Relaxed structures from a DFT study of Al in place of Zr at the 180° domain wall on (010) in polar orthorhombic (Pca21) ZrO2

They can include metastable forms and reference structures, such as a clean host or a free molecule. Learned potentials proposed many of the starting structures, and made any amorphous part.

The defect with the wall at one place (AlO112Zr55, charge -1), relaxed in r2SCAN+rVV10:
168
Lattice="5.0826 5.2714 0 -5.0826 5.2714 0 0.0007 0.0002 35.3542" pbc="T T T"
O -1.233 1.38 0.217
O -3.775 6.532 0.217
O 1.308 6.532 0.217
O -1.233 6.651 0.217
Zr 0.072 2.814 1.16
Zr -2.469 5.098 1.16
Zr 2.613 5.098 1.16
Zr 0.072 8.085 1.16
O -3.116 3.313 2.14
O 1.967 3.313 2.14
O -0.575 4.598 2.14
O -0.575 9.869 2.14
O -0.555 1.958 2.899
O -3.096 5.953 2.899
O 1.987 5.953 2.899
O -0.555 7.229 2.899
Zr 0.12 0.167 3.875
Zr 0.12 5.438 3.875
Zr -2.421 7.744 3.875
Zr 2.662 7.743 3.875
O -1.139 3.863 4.854
O -3.68 4.047 4.854
O 1.402 4.047 4.854
O -1.139 9.134 4.854
O -1.144 1.227 5.247
O -1.144 6.498 5.247
O -3.685 6.683 5.247
O 1.398 6.683 5.247
Zr 0.127 2.801 6.239
Zr -2.414 5.108 6.239
Zr 2.669 5.108 6.239
Zr 0.127 8.073 6.239
O -3.106 3.332 7.227
O 1.977 3.331 7.227
O -0.565 4.578 7.226
O -0.565 9.849 7.228
O -0.563 1.935 7.937
O -3.104 5.974 7.937
O 1.978 5.973 7.937
O -0.563 7.206 7.937
Zr 0.144 5.431 8.95
Zr 0.146 0.16 8.951
Zr -2.397 7.747 8.95
Zr 2.686 7.748 8.951
O -1.106 3.852 9.923
O -3.648 4.056 9.925
O 1.435 4.054 9.923
O -1.107 9.123 9.927
O -1.12 1.219 10.305
O -1.12 6.492 10.305
O -3.661 6.688 10.305
O 1.421 6.685 10.305
Zr 0.154 2.801 11.323
Zr -2.383 5.109 11.323
Zr 2.695 5.106 11.315
Zr 0.156 8.066 11.321
O -3.08 3.329 12.29
O 1.999 3.33 12.3
O -0.534 4.582 12.292
O -0.55 9.841 12.303
O -0.557 1.925 12.997
O -3.092 5.982 13.001
O 1.993 5.974 12.999
O -0.545 7.208 13.008
Zr 0.157 0.165 14.021
Zr 0.175 5.424 14.04
Zr 2.689 7.737 14.028
Zr -2.374 7.758 14.038
O -1.082 3.836 14.968
O -3.634 4.05 14.96
O 1.466 4.057 15
O -1.078 9.127 15.037
O -1.108 1.218 15.38
O -1.107 6.487 15.368
O -3.655 6.684 15.361
O 1.432 6.68 15.38
Zr -2.369 5.088 16.333
Zr 0.15 2.77 16.415
Zr 2.741 5.11 16.433
Zr 0.175 8.091 16.435
O -3.007 3.279 17.291
O 2.014 3.315 17.325
O -0.533 4.548 17.324
O -0.451 9.868 17.45
O -3.064 5.934 18.02
O -0.486 1.839 18.128
O 1.921 5.948 18.068
O -0.601 7.212 18.074
Al -4.666 5.519 18.81
Zr 0.016 5.449 19.069
Zr 2.623 7.686 19.081
Zr -2.499 7.759 19.084
O -3.873 4.092 19.885
O -1.273 3.909 19.98
O 1.265 4.028 20
O -1.325 9.08 20.106
O 1.227 1.348 20.301
O -1.274 6.5 20.432
O 1.264 6.67 20.398
O 3.771 6.616 20.548
Zr -2.592 5.103 21.313
Zr 2.602 5.112 21.333
Zr 0.007 8.111 21.335
Zr -0.002 2.796 21.352
O -3.182 3.32 22.299
O 1.883 3.301 22.347
O -0.671 4.591 22.339
O -0.629 9.88 22.374
O 1.918 5.944 23.116
O -3.189 5.953 23.093
O -0.629 7.247 23.112
O -0.615 1.994 23.163
Zr 0.018 5.448 24.029
Zr -2.521 7.739 24.045
Zr 2.562 7.736 24.041
Zr 0.02 0.191 24.075
O 1.271 3.907 25.033
O -1.272 4.013 25.034
O 3.811 4.014 25.039
O 1.275 9.177 25.02
O 1.306 1.384 25.472
O -1.238 6.528 25.464
O 3.834 6.538 25.485
O 1.302 6.66 25.466
Zr 0 2.817 26.388
Zr -2.535 5.102 26.391
Zr 2.535 5.103 26.392
Zr 0.001 8.082 26.385
O -1.883 3.32 27.393
O 3.198 3.317 27.391
O -4.425 4.597 27.384
O 0.655 4.598 27.392
O 0.639 1.968 28.155
O -1.899 5.947 28.157
O 3.178 5.944 28.161
O 0.641 7.24 28.155
Zr -0.016 0.174 29.101
Zr -0.016 5.448 29.107
Zr -2.558 7.741 29.104
Zr 2.526 7.74 29.105
O 1.262 3.876 30.1
O -1.279 4.04 30.1
O 3.804 4.04 30.1
O 1.262 9.147 30.098
O -1.289 1.407 30.507
O -3.831 6.506 30.505
O 1.252 6.508 30.508
O -1.29 6.679 30.507
Zr -0.005 2.805 31.463
Zr -2.547 5.109 31.463
Zr 2.537 5.108 31.463
Zr -0.005 8.078 31.463
O -1.877 3.319 32.45
O -4.417 4.595 32.45
O 0.666 4.595 32.45
O -1.876 8.591 32.45
O 0.677 1.967 33.214
O -1.864 5.946 33.214
O 3.218 5.946 33.214
O 0.676 7.239 33.215
Zr 0.033 0.179 34.179
Zr 0.034 5.451 34.178
Zr -2.508 7.734 34.178
Zr 2.575 7.734 34.178
O -1.204 3.898 35.134
O -3.745 4.015 35.134
O 1.337 4.014 35.134
O -1.204 9.169 35.134
